Relaxed crystal structures

Ba3HgTa2O9 (P-3m1), relaxed in r2SCAN:
{"group": "P-3m1", "cell": {"a": 5.911, "c": 7.369}, "sites": [["Ba", "1a", 0, 0, 0], ["Ba", "2d", "1/3", "2/3", 0.6638], ["Hg", "1b", 0, 0, 0.5], ["Ta", "2d", "1/3", "2/3", 0.1643], ["O", "3e", 0.5, 0, 0], ["O", "6i", 0.1778, 0.8222, 0.3079]]}

NaBa2SrTi2Ta2O12 (P-4m2), relaxed in r2SCAN:
{"group": "P-4m2", "cell": {"a": 5.645, "c": 7.987}, "sites": [["Na", "1a", 0, 0, 0], ["Ba", "1b", 0.5, 0.5, 0], ["Sr", "1c", 0.5, 0.5, 0.5], ["Ba", "1d", 0, 0, 0.5], ["Ti", "2g", 0, 0.5, 0.2492], ["Ta", "2g", 0, 0.5, 0.7537], ["O", "2g", 0, 0.5, 0.0006], ["O", "2g", 0, 0.5, 0.5], ["O", "8l", 0.2526, 0.253, 0.2536]]}

NaBa2SrTi2Ta2O12 (R-3m), relaxed in r2SCAN:
{"group": "R-3m", "cell": {"a": 5.647, "c": 27.728}, "sites": [["Na", "3a", 0, 0, 0], ["Sr", "3b", 0, 0, 0.5], ["Ba", "6c", 0, 0, 0.2486], ["Ti", "6c", 0, 0, 0.1268], ["Ta", "6c", 0, 0, 0.3762], ["O", "9e", 0.5, 0, 0], ["O", "9d", 0.5, 0, 0.5], ["O", "18h", 0.4975, 0.5025, 0.2492]]}
